Relaxed structures: amorphous SiO2/HfO2 with an oxide layer of 75% Ti and 25% B

Each slab has the added oxide between SiO2 below and HfO2 above. Learned potentials melted, quenched and relaxed it. DFT then relaxed only its middle, for up to 12 steps.

A slab (B2Hf24O111Si24Ti6), relaxed in r2SCAN:
167
Lattice="10.5 0 0 0 10.5 0 0 0 29" pbc="T T F"
O 3.78 10.468 5.212
O 1.109 0.936 5.29
O 9.047 0.356 5.501
O 6.567 9.819 5.471
O 8.426 7.992 5.629
Si 2.573 0.771 5.971
Si 8.095 9.594 6.003
Si 10.237 1.318 6.125
O 10.096 2.97 6.136
O 6.473 6.124 6.127
Si 5.128 10.182 6.136
O 3.135 2.263 6.31
O 8.878 5.301 6.375
Si 7.968 6.648 6.485
O 5.051 3.951 6.655
O 5.435 1.147 6.818
O 4.681 8.892 7.021
Si 4.541 2.48 7.106
Si 9.962 4.317 7.098
Si 5.628 5.337 7.278
O 0.673 5.413 7.377
O 2.347 10.496 7.407
O 8.275 9.634 7.615
O 10.433 0.871 7.68
O 2.32 7.533 7.796
O 4.578 6.407 7.886
Si 3.906 7.888 8.035
O 7.896 7.128 8.054
Si 0.96 6.769 8.271
O 10.276 7.886 8.259
Si 1.273 0.52 8.511
O 9.624 3.639 8.545
O 6.603 4.826 8.477
Si 8.754 8.41 8.567
O 4.354 2.448 8.712
O 1.891 1.829 9.217
O 4.136 8.457 9.532
O 0.946 9.973 9.704
O 1.405 6.425 9.798
Si 3.369 1.929 9.893
Si 9.496 3.52 10.139
Si 6.776 4.997 10.07
O 8.593 8.831 10.088
O 3.933 0.477 10.342
O 8.071 4.15 10.516
O 6.976 6.538 10.602
O 0.272 4.301 10.71
Si 3.983 9.422 10.812
O 9.656 2.103 10.912
O 5.523 4.472 10.973
Si 0.616 5.808 11.045
O 9.676 6.533 11.086
O 3.091 2.808 11.23
Si 1.087 9.747 11.314
Si 9.146 8.023 11.375
O 2.561 9.127 11.566
O 5.253 9.165 11.805
B 7.023 6.854 11.945
O 10.435 8.797 11.921
O 0.854 0.589 12.164
Si 10.394 1.895 12.37
B 2.452 2.667 12.435
O 1.45 5.894 12.423
O 7.902 7.821 12.378
Si 5.702 4.653 12.59
O 1.128 2.937 12.703
O 6.315 6.159 12.87
O 6.489 0.684 13.145
O 6.799 3.584 13.078
Si 5.612 9.843 13.255
O 4.338 4.604 13.435
O 9.252 1.89 13.522
O 3.214 2.251 13.522
O 4.127 10.184 13.825
Si 1.142 6.032 13.997
Hf 7.335 2.103 14.194
O 1.071 7.634 14.316
O 6.465 8.865 14.257
O 10.218 5.399 14.436
Ti 3.079 0.796 14.793
Ti 3.869 3.612 14.924
O 1.521 10.428 14.94
O 2.303 5.401 14.963
O 5.398 2.703 15.23
Si 6.542 7.882 15.526
O 5.06 7.263 15.607
Ti 0.898 8.896 15.565
O 9.648 9.309 15.75
O 7.712 3.73 15.775
O 7.729 6.768 15.862
O 7.009 0.78 16.034
O 2.533 2.674 15.96
Hf 9.124 5.11 16.005
O 4.003 0.359 16.259
Hf 3.491 6.425 16.292
O 4.44 4.644 16.457
O 2.143 7.984 16.749
Ti 8.505 10.271 16.829
O 10.173 3.67 16.915
O 6.862 8.8 16.888
Hf 6.191 3.711 17.069
Ti 5.513 0.398 17.169
O 9.326 1.164 17.412
Ti 1.41 3.391 17.382
O 5.077 2.155 17.84
O 9.534 6.129 17.775
O 6.556 5.543 18.085
Hf 7.953 7.345 18.132
O 3.842 6.559 18.223
O 4.555 9.436 18.168
O 1.575 5 18.267
O 8.978 9.098 18.267
O 0.999 2.327 18.714
Hf 2.796 8.433 18.666
O 1.446 9.887 18.653
O 6.694 0.353 18.841
O 7.407 2.97 18.755
Hf 9.526 2.344 19.073
Hf 0.197 5.837 19.538
Hf 5.236 6.037 19.572
O 6.655 7.618 19.622
Hf 5.772 2.221 19.75
O 1.334 7.548 19.714
Hf 10.429 9.292 19.697
Hf 5.674 9.421 19.8
O 4.822 4.083 19.984
O 9.64 4.177 20.09
O 9.347 7.44 20.084
O 9.51 0.626 20.158
O 4.183 7.839 20.24
O 4.553 0.642 20.268
O 0.259 2.379 21.816
O 5.512 2.38 21.821
O 0.262 5.875 21.814
O 5.511 5.881 21.822
O 0.261 9.377 21.815
O 5.514 9.376 21.82
O 2.986 2.382 22.017
O 8.232 2.381 22.009
O 2.984 5.883 22.016
O 8.234 5.883 22.009
O 2.984 9.384 22.017
O 8.236 9.38 22.009
Hf 4.1 0.632 22.309
Hf 9.349 0.632 22.297
Hf 4.1 4.134 22.306
Hf 9.348 4.131 22.295
Hf 4.098 7.634 22.308
Hf 9.35 7.631 22.296
Hf 1.513 2.381 23.402
Hf 6.766 2.379 23.403
Hf 1.512 5.879 23.402
Hf 6.767 5.881 23.403
Hf 1.511 9.38 23.403
Hf 6.768 9.378 23.403
O 0.22 0.631 23.77
O 2.66 0.632 23.832
O 5.474 0.63 23.778
O 7.915 0.63 23.825
O 0.219 4.132 23.77
O 2.66 4.132 23.83
O 5.473 4.134 23.778
O 7.913 4.131 23.822
O 0.218 7.631 23.77
O 2.658 7.632 23.831
O 5.472 7.636 23.778
O 7.915 7.63 23.826

A slab (B2Hf24O111Si24Ti6), relaxed in r2SCAN:
167
Lattice="10.5 0 0 0 10.5 0 0 0 29" pbc="T T F"
O 0.8 4.905 5.331
O 2.121 7.28 5.315
O 3.674 9.359 5.62
O 4.831 1.484 5.724
O 0.813 2.128 5.676
O 10.127 7.461 5.686
O 3.021 3.514 5.792
Si 0.868 6.426 5.898
O 6.137 9.443 5.955
Si 1.425 3.586 6.079
O 0.05 10.174 6.089
Si 4.831 10.38 6.198
Si 3.241 7.932 6.286
Si 4.372 2.923 6.48
O 5.405 4.219 6.465
O 4.287 6.705 6.471
Si 9.913 8.779 6.639
O 6.742 6.724 6.707
Si 0.687 0.964 6.826
O 8.355 8.876 6.869
Si 6.857 8.357 6.951
Si 5.452 5.758 7.078
O 1.055 6.288 7.517
O 2.126 0.716 7.569
O 1.073 3.748 7.654
O 2.691 8.242 7.804
O 4.603 10.493 7.791
O 10.264 1.556 8.05
O 4.023 2.496 8.023
O 0.096 8.623 8.102
Si 3.498 0.993 8.421
Si 1.317 7.613 8.407
O 6.269 8.581 8.437
O 5.309 5.519 8.684
Si 0.381 2.865 8.809
O 9.739 3.698 9.633
O 3.326 0.675 9.987
O 1.396 2.311 9.951
O 1.354 7.294 9.968
Si 6.396 8.75 10.02
O 3.933 6.935 10.117
Si 5.32 6.13 10.192
O 7.503 9.886 10.447
O 6.535 7.199 10.521
O 5.021 9.285 10.678
O 5.674 1.302 10.847
O 8.148 2.034 10.774
Si 2.555 6.766 10.909
Si 4.466 0.252 11.043
Si 9.149 3.26 11.093
Si 7.185 0.829 11.19
O 2.392 5.268 11.396
Si 1.278 2.053 11.546
O 5.305 5.094 11.454
O 10.36 2.695 12.009
O 8.567 4.447 12.016
O 1.13 0.529 12.115
O 2.685 7.804 12.148
O 2.414 2.828 12.368
O 3.88 0.102 12.541
O 7.192 0.589 12.782
O 0.398 5.409 13.013
O 8.571 6.809 13.016
Ti 2.036 4.48 13.058
Si 5.296 5.184 13.088
Si 9.295 5.354 13.193
Ti 3.085 9.119 13.225
B 7.331 7.262 13.347
O 9.473 10.134 13.434
O 6.218 6.463 13.499
Si 0.478 0.172 13.575
O 7.182 8.611 13.587
O 5.866 3.811 13.748
O 3.771 5.303 13.756
Si 7.905 10.05 13.779
O 1.308 9.261 13.889
O 3.913 8.387 14.587
O 9.077 4.928 14.73
O 0.748 1.212 14.75
O 1.953 3.818 14.877
O 7.638 0.097 15.281
Si 5.949 3.251 15.277
Ti 0.77 7.965 15.259
O 5.289 1.757 15.442
O 9.447 8.021 15.515
O 1.683 6.49 15.571
O 7.46 3.154 15.776
B 4.575 8.203 15.784
Hf 3.096 5.124 15.919
O 5.084 4.334 16.221
Ti 6.125 0.363 16.263
O 4.632 6.957 16.303
O 5.104 9.36 16.319
Hf 1.348 2.113 16.466
O 1.369 9.036 16.477
Hf 8.665 4.546 16.581
O 7.323 6.335 16.695
Ti 8.579 7.67 17.057
O 2.726 0.863 17.19
O 2.622 3.59 17.218
O 10.268 3.451 17.276
O 9.789 6.202 17.491
O 7.428 9.193 17.488
O 0.068 0.901 17.692
O 6.771 1.167 17.832
Hf 5.665 5.706 17.797
O 7.079 4.211 18.091
O 9.827 8.86 18.139
Hf 8.72 0.322 18.153
O 3.461 5.742 18.157
O 3.16 8.989 18.349
Ti 1.094 9.263 18.276
Hf 3.316 0.559 19.026
O 4.581 2.176 19.098
Hf 3.167 3.814 19.14
O 5.344 7.244 19.13
O 8.122 7.277 19.25
O 1.279 7.508 19.213
O 8.604 2.078 19.321
O 1.828 2.242 19.332
Hf 6.558 2.769 19.282
Hf 10.413 3.056 19.305
Hf 6.685 8.745 19.346
Hf 9.95 6.551 19.442
Hf 3.296 7.425 19.404
O 5.133 4.543 19.698
O 9.123 4.722 19.748
O 1.384 4.739 19.791
O 5.085 10.005 19.802
O 1.573 10.218 19.808
O 8.27 10.005 19.859
O 3.296 3.355 21.398
O 6.794 3.357 21.4
O 10.295 3.352 21.402
O 3.296 8.603 21.414
O 6.794 8.605 21.415
O 10.295 8.601 21.413
O 3.296 0.629 21.602
O 6.799 0.63 21.604
O 10.296 0.624 21.607
O 3.295 5.881 21.599
O 6.801 5.881 21.604
O 10.298 5.879 21.6
Hf 1.546 4.767 21.884
Hf 5.047 4.769 21.884
Hf 8.548 4.767 21.888
Hf 1.548 10.015 21.898
Hf 5.046 10.017 21.898
Hf 8.545 10.015 21.9
Hf 3.297 2.106 22.984
Hf 6.797 2.105 22.985
Hf 10.297 2.101 22.986
Hf 3.297 7.348 22.994
Hf 10.298 7.347 22.994
Hf 6.798 7.35 22.995
O 1.547 0.957 23.416
O 5.047 0.958 23.415
O 8.547 0.956 23.419
O 1.549 3.396 23.355
O 5.043 3.397 23.355
O 8.543 3.394 23.357
O 1.546 6.201 23.415
O 5.046 6.202 23.413
O 8.552 6.201 23.418
O 1.547 8.643 23.369
O 5.045 8.643 23.369
O 8.542 8.641 23.371

A slab (B2Hf24O111Si24Ti6), relaxed in r2SCAN:
167
Lattice="10.5 0 0 0 10.5 0 0 0 29" pbc="T T F"
O 8.537 1.519 5.368
O 7.627 9.33 5.404
O 7.318 6.586 5.47
O 8.149 4.062 5.643
O 9.685 7.836 5.6
O 0.241 3.421 5.711
O 1.026 5.926 5.874
Si 9.214 2.897 6.027
O 5.529 4.662 6.015
Si 8.112 7.9 6.034
Si 7.677 0.293 6.099
Si 7.079 5.138 6.204
O 2.837 4.144 6.262
O 6.146 0.677 6.532
Si 1.261 4.443 6.512
Si 0.442 7.311 6.453
O 1.574 8.473 6.719
Si 4.309 4.074 6.941
O 4.557 2.524 7.253
O 8.451 0.153 7.516
O 9.367 2.627 7.625
O 7.882 7.853 7.655
O 7.405 5.312 7.796
Si 5.653 1.527 7.851
O 10.353 6.924 7.904
O 3.285 7.091 8.016
O 0.984 4.418 8.132
Si 2.449 8.462 8.102
Si 8.473 1.536 8.385
O 4.376 4.827 8.375
O 3.362 9.729 8.45
O 7.002 2.208 8.455
Si 7.291 6.694 8.644
O 5.745 7.101 8.793
Si 10.489 5.503 8.854
Si 4.351 6.326 8.951
O 5.23 0.697 9.113
O 9.221 4.576 9.381
O 1.7 8.336 9.624
Si 3.943 0.045 9.764
O 9.101 1.846 9.881
O 7.912 6.756 10.121
O 0.775 5.83 10.23
O 3.143 1.264 10.505
Si 8.973 3.379 10.507
O 4.044 5.853 10.461
O 1.909 3.485 10.628
O 4.497 9.553 10.877
Si 0.937 4.608 11.274
Si 1.755 8.245 11.259
O 7.548 9.076 11.312
O 7.602 3.301 11.403
Si 7.482 7.455 11.532
Si 2.442 2.276 11.554
O 10.077 3.82 11.617
Si 4.408 6.55 11.838
O 5.929 7.024 11.892
O 3.217 7.654 11.866
O 2.03 9.743 11.933
O 0.519 7.687 12.064
O 7.376 0.774 12.178
B 7.006 9.972 12.188
O 1.211 1.582 12.359
O 1.61 5.164 12.63
Si 7.397 2.319 12.701
O 8.506 7.045 12.683
Ti 4.234 9.514 12.718
O 3.254 3.121 12.752
Si 0.981 0.082 12.914
O 10.009 9.956 12.876
O 6.046 9.459 13.073
O 4.208 5.598 13.166
O 4.078 0.691 13.387
O 5.943 2.579 13.398
Si 2.901 4.565 13.388
Ti 9.769 8.194 13.495
O 8.533 2.608 13.816
O 3.6 8.524 14.164
Si 5.182 1.459 14.294
O 1.507 10.385 14.434
O 8.457 8.715 14.709
O 2.641 4.883 14.946
O 0.603 7.666 14.857
O 6.242 0.556 15.085
Ti 2.229 8.929 15.278
Ti 9.088 2.85 15.546
Hf 4.421 6.219 15.541
O 4.376 2.152 15.566
Hf 6.897 9.288 15.693
O 5.196 4.389 15.783
O 10.18 4.46 15.801
O 5.621 7.739 15.776
Hf 1.03 5.923 15.975
O 9.048 1.096 16.182
O 2.764 7.245 16.196
B 5.045 3.16 16.251
O 7.86 3.601 16.521
O 3.012 9.775 16.71
O 7.815 9.277 17.469
O 5.372 9.859 17.541
O 5.263 2.814 17.585
O 1.968 5.148 17.59
O 4.488 6.163 17.609
O 10.454 6.55 17.629
O 10.186 2.655 17.82
Hf 8.998 4.789 17.81
O 7.998 6.487 17.758
Hf 3.979 0.89 17.86
Ti 9.391 0.891 17.942
Hf 4.079 8.173 17.9
O 10.304 9.716 17.892
O 2.74 2.562 18.133
Ti 8.92 7.952 18.322
Hf 3.759 4.395 18.397
O 7.805 1.05 18.941
O 2.38 7.89 18.936
O 2.826 0.066 19.126
O 7.932 4.015 19.224
Hf 1.088 2.899 19.289
Hf 1.236 6.196 19.302
Hf 6.593 9.716 19.261
Hf 6.526 2.769 19.357
Hf 1.155 9.588 19.369
O 5.238 1 19.613
O 10.399 4.594 19.598
O 5.095 8.309 19.601
O 0.183 1.017 19.708
O 7.962 8.333 19.749
O 5.144 4.226 19.779
O 10.467 7.881 19.791
O 2.466 4.552 19.881
O 1.107 2.74 21.427
O 6.354 2.744 21.407
O 1.105 6.244 21.43
O 6.352 6.248 21.409
O 1.107 9.746 21.429
O 6.352 9.755 21.405
O 3.825 2.747 21.611
O 9.079 2.741 21.615
O 3.823 6.248 21.607
O 9.08 6.245 21.617
O 3.823 9.748 21.609
O 9.079 9.744 21.613
Hf 4.942 0.998 21.89
Hf 10.197 0.993 21.91
Hf 4.941 4.498 21.89
Hf 10.194 4.493 21.912
Hf 4.94 7.999 21.888
Hf 10.195 7.996 21.912
Hf 2.361 2.744 23.009
Hf 7.602 2.742 22.996
Hf 2.362 6.245 23.01
Hf 7.603 6.246 22.996
Hf 2.361 9.745 23.01
Hf 7.603 9.746 22.994
O 1.066 0.997 23.387
O 3.511 0.994 23.427
O 6.31 1.002 23.366
O 8.752 0.992 23.428
O 1.065 4.495 23.386
O 3.509 4.497 23.425
O 6.309 4.5 23.363
O 8.749 4.492 23.427
O 1.066 7.997 23.387
O 3.51 7.995 23.426
O 6.31 8.005 23.359
O 8.75 7.996 23.429

A slab (B2Hf24O111Si24Ti6), relaxed in r2SCAN:
167
Lattice="10.5 0 0 0 10.5 0 0 0 29" pbc="T T F"
O 0.289 7.352 5.32
O 8.168 8.371 5.319
O 7.539 0.433 5.479
O 8.546 5.795 5.528
O 2.95 8.216 5.525
O 5.524 9.154 5.45
O 7.878 3.098 5.854
Si 9.219 7.242 5.853
Si 7.068 9.426 5.92
O 3.415 0.221 6.181
O 9.895 1.526 6.247
O 10.325 4.081 6.225
Si 1.636 7.568 6.247
Si 4.06 9.236 6.18
Si 8.732 4.411 6.347
Si 8.265 1.59 6.356
O 1.94 2.366 6.374
Si 0.412 2.685 6.79
O 2.099 6.208 7.019
Si 2.875 1.327 7.225
O 1.203 8.597 7.436
O 9.375 7.399 7.471
O 7.112 9.356 7.552
O 4.313 8.902 7.731
O 7.849 1.303 7.934
O 4.19 2.051 7.87
O 8.316 4.594 7.891
Si 10.303 8.498 8.234
O 9.588 9.929 8.184
O 1.874 0.763 8.415
O 0.317 2.795 8.419
O 5.764 4.244 8.42
O 3.12 4.274 8.445
Si 2.657 5.803 8.494
Si 8.041 10.284 8.52
Si 4.426 3.384 8.773
O 3.954 6.67 8.95
Si 7.197 4.617 9.057
Si 4.27 8.233 9.22
Si 1.001 1.708 9.433
O 1.414 5.88 9.505
O 7.195 6.16 9.588
O 0.067 8.108 9.772
O 5.666 8.53 9.973
O 7.587 10.265 10.053
O 0.26 0.574 10.344
O 4.428 3.22 10.379
O 7.434 3.74 10.434
O 3.192 8.513 10.436
O 1.697 2.716 10.493
Si 0.459 6.707 10.487
O 9.559 5.986 10.763
Si 8.037 6.492 10.926
Si 6.782 9.177 10.934
O 7.867 8.038 11.329
O 3.914 5.696 11.602
Si 4.229 4.088 11.748
Ti 3.028 7.292 11.83
Si 0.439 0.226 11.933
O 1.283 6.833 11.875
Si 7.165 4.069 12.038
Si 1.711 2.666 12.122
O 7.474 5.668 12.186
O 6.179 9.822 12.28
O 1.732 1.071 12.467
O 5.633 3.892 12.507
O 0.599 9.248 12.529
O 9.554 0.841 12.558
O 3.037 3.43 12.61
O 0.366 3.272 12.79
O 8.045 3.188 13.037
O 3.394 8.035 13.44
Ti 9.512 2.267 13.584
B 6.092 9.699 13.639
O 8.726 9.06 13.953
O 5.825 8.334 14.138
Ti 10.375 8.57 14.123
O 6.206 0.153 14.531
O 9.687 6.823 14.571
O 6.994 5.611 14.734
Hf 7.695 7.402 14.699
Si 4.299 7.91 14.782
O 0.403 1.802 15.001
O 8.682 1.358 15.267
O 5.291 2.826 15.325
O 4.329 6.348 15.294
O 1.753 6.53 15.515
O 2.925 4.074 15.607
Ti 6.109 4.377 15.718
O 0.528 8.998 15.799
B 9.873 1.483 15.934
Hf 6.559 1.452 16.016
Si 2.987 5.644 15.989
O 3.961 8.906 15.976
O 7.521 3.355 16.343
Hf 1.516 2.895 16.397
O 0.315 4.344 16.398
Hf 10.442 6.256 16.383
O 7.813 8.022 16.477
O 10.278 1.578 17.212
O 4.923 0.847 17.395
O 5.695 4.95 17.388
O 3.014 5.617 17.632
O 8.913 5.691 17.619
Ti 0.934 9.239 17.604
O 2.228 0.161 17.652
O 7.477 0.692 17.682
Ti 4.075 9.609 17.73
O 0.477 7.319 18.071
Hf 7.645 9.133 18.118
O 9.765 9.72 18.126
O 2.418 2.922 18.176
Hf 7.769 4.107 18.292
O 5.657 8.987 18.294
O 2.675 8.401 18.533
Hf 4.279 3.972 18.577
O 6.18 2.965 18.787
O 9.072 2.928 19.075
Hf 9.388 1.044 19.237
Hf 5.823 1.112 19.374
Hf 2.378 6.578 19.374
Hf 2.539 1.284 19.451
Hf 9.371 6.468 19.5
O 8.266 8.018 19.525
O 4.076 10.468 19.77
O 0.72 0.471 19.911
O 4.157 2.45 19.88
O 7.831 5.249 19.931
O 3.951 5.351 19.91
O 0.74 5.564 19.914
O 7.641 0.154 19.953
O 2.431 1.321 21.583
O 5.927 1.318 21.582
O 9.43 1.316 21.582
O 2.423 6.569 21.578
O 5.93 6.567 21.579
O 9.432 6.566 21.579
O 2.429 4.043 21.773
O 5.93 4.041 21.773
O 9.43 4.038 21.769
O 2.43 9.295 21.774
O 5.929 9.291 21.771
O 9.43 9.29 21.77
Hf 0.679 5.16 22.061
Hf 4.179 5.159 22.061
Hf 7.681 5.158 22.062
Hf 0.681 10.411 22.065
Hf 4.181 10.412 22.066
Hf 7.68 10.409 22.064
Hf 2.429 2.575 23.166
Hf 5.929 2.573 23.165
Hf 9.43 2.574 23.164
Hf 2.428 7.823 23.162
Hf 5.929 7.824 23.161
Hf 9.43 7.823 23.162
O 0.68 1.283 23.537
O 4.18 1.284 23.538
O 7.679 1.282 23.533
O 0.679 6.532 23.535
O 4.176 6.534 23.529
O 7.681 6.532 23.532
O 0.677 3.725 23.591
O 4.179 3.725 23.591
O 7.681 3.724 23.592
O 0.678 8.974 23.591
O 4.18 8.974 23.591
O 7.679 8.973 23.59

A slab (B2Hf24O111Si24Ti6), relaxed in r2SCAN:
167
Lattice="10.5 0 0 0 10.5 0 0 0 29" pbc="T T F"
O 8.62 4.161 5.252
O 5.714 4.137 5.444
O 0.747 5.16 5.41
O 2.702 7.331 5.537
O 5.277 7.773 5.724
O 3.892 2.138 5.872
Si 7.195 4.681 5.923
O 7.341 6.293 5.861
O 3.81 9.864 6.049
Si 10.064 4.243 6.072
Si 2.022 5.938 6.127
O 3.202 4.806 6.16
Si 4.367 3.67 6.295
Si 3.845 8.242 6.292
O 0.061 2.708 6.421
O 7.486 8.92 6.51
Si 6.628 7.547 6.578
O 9.301 0.423 6.69
Si 3.911 0.792 6.83
Si 8.727 9.537 7.341
O 9.757 8.275 7.423
Si 9.943 1.676 7.545
O 7.202 4.192 7.46
O 9.688 4.899 7.523
O 1.394 6.51 7.51
O 2.667 0.768 7.841
O 5.21 1.019 7.826
O 4.679 3.568 7.884
O 3.847 7.892 7.896
O 6.277 7.185 8.145
Si 0.535 7.675 8.23
Si 8.517 4.153 8.38
O 8.979 2.593 8.497
O 1.433 8.998 8.474
O 0.371 0.977 8.677
Si 5.148 2.332 8.813
O 8.257 10.079 8.792
Si 1.675 0.043 8.878
Si 4.896 7.31 9.002
O 4.221 5.965 9.536
O 6.499 2.426 9.643
O 0.073 7.246 9.751
O 3.98 2.176 9.957
O 8.266 4.266 9.982
O 5.155 8.378 10.165
O 2.298 0.138 10.35
Si 8.479 10.358 10.381
Si 7.732 2.808 10.613
O 8.6 1.436 10.799
O 9.809 9.551 10.851
Si 3.477 1.043 10.991
O 7.185 9.784 11.15
Ti 3.777 5.34 11.186
Si 10.379 8.059 11.171
O 4.692 0.098 11.44
Si 5.668 9.311 11.361
O 2.05 4.583 11.524
O 5.306 4.565 11.642
O 1.265 8.127 12.02
O 7.251 3.22 12.132
O 7.415 5.665 12.148
O 3.635 6.75 12.204
O 9.341 7.32 12.159
O 2.825 1.746 12.287
B 6.517 4.604 12.364
O 9.989 4.79 12.453
O 5.574 8.514 12.745
Si 1.056 4.631 12.761
Si 8.841 5.94 12.838
O 0.506 0.949 13.415
Hf 2.353 7.551 13.506
Si 1.89 1.776 13.576
O 5.507 1.599 13.78
O 1.365 3.351 13.79
O 6.271 4.44 13.795
O 1.457 5.803 13.896
Ti 6.946 2.643 14.094
O 8.65 1.964 14.315
Si 5.527 8.322 14.341
O 8.762 5.953 14.461
Si 9.949 1.075 14.669
O 4.709 6.964 14.714
O 1.539 8.794 14.845
O 2.773 1.32 14.875
O 6.996 8.513 14.944
O 4.541 9.556 14.872
O 9.431 10.092 15.134
Ti 4.69 0.816 15.201
O 3.689 4.106 15.164
Hf 5.363 5.112 15.483
Hf 1.877 4.545 15.721
O 6.557 3.33 15.806
O 0.377 1.639 15.877
O 6.385 0.903 16.11
Ti 0.257 9.054 16.071
O 10.116 7.423 16.212
Ti 8.827 6.101 16.327
O 10.261 4.584 16.376
O 6.904 6.147 16.414
Hf 7.441 9.74 16.43
O 2.509 6.133 16.586
Hf 2.033 1.395 17.016
O 4.142 1.547 16.982
B 9.612 3.861 17.345
O 1.451 9.901 17.337
Ti 5.778 2.602 17.363
O 1.992 3.431 17.43
O 5.25 4.413 17.59
O 8.391 4.424 17.688
O 6.134 9.052 17.672
O 8.968 9.559 17.667
O 9.988 2.812 18.133
O 8.526 6.929 18.167
Hf 6.683 6 18.502
Hf 2.969 6.176 18.488
O 6.955 2.197 18.62
O 4.739 6.949 18.661
O 1.763 1.329 19.041
O 1.789 7.604 18.955
Hf 8.487 8.646 19.434
Hf 1.612 9.519 19.373
Hf 1.39 3.276 19.487
Hf 8.414 3.291 19.544
Hf 5.336 8.798 19.501
O 2.844 4.643 19.774
O 7.057 4.651 19.945
O 6.832 7.419 19.906
O 3.529 9.741 19.924
O 10.268 4.325 20.029
O 10.241 9.662 20.022
O 6.965 9.922 20.005
O 1.589 3.317 21.635
O 5.087 3.322 21.633
O 8.596 3.316 21.635
O 1.592 8.566 21.643
O 5.091 8.57 21.64
O 8.6 8.565 21.644
O 1.588 0.594 21.838
O 5.089 0.596 21.832
O 8.592 0.592 21.837
O 1.59 5.844 21.836
O 5.092 5.848 21.828
O 8.592 5.845 21.832
Hf 3.341 4.734 22.116
Hf 6.841 4.735 22.116
Hf 10.341 4.731 22.121
Hf 3.338 9.982 22.125
Hf 6.84 9.983 22.125
Hf 10.341 9.98 22.129
Hf 1.589 2.071 23.223
Hf 5.088 2.072 23.217
Hf 8.59 2.069 23.221
Hf 1.592 7.317 23.227
Hf 5.093 7.318 23.223
Hf 8.594 7.316 23.226
O 3.34 0.926 23.647
O 6.838 0.925 23.645
O 3.338 3.366 23.591
O 6.838 3.365 23.587
O 10.339 3.365 23.596
O 3.345 6.171 23.645
O 6.842 6.172 23.644
O 10.341 6.17 23.649
O 3.34 8.614 23.599
O 6.843 8.614 23.596
O 10.345 8.612 23.606
O 10.338 0.923 23.651
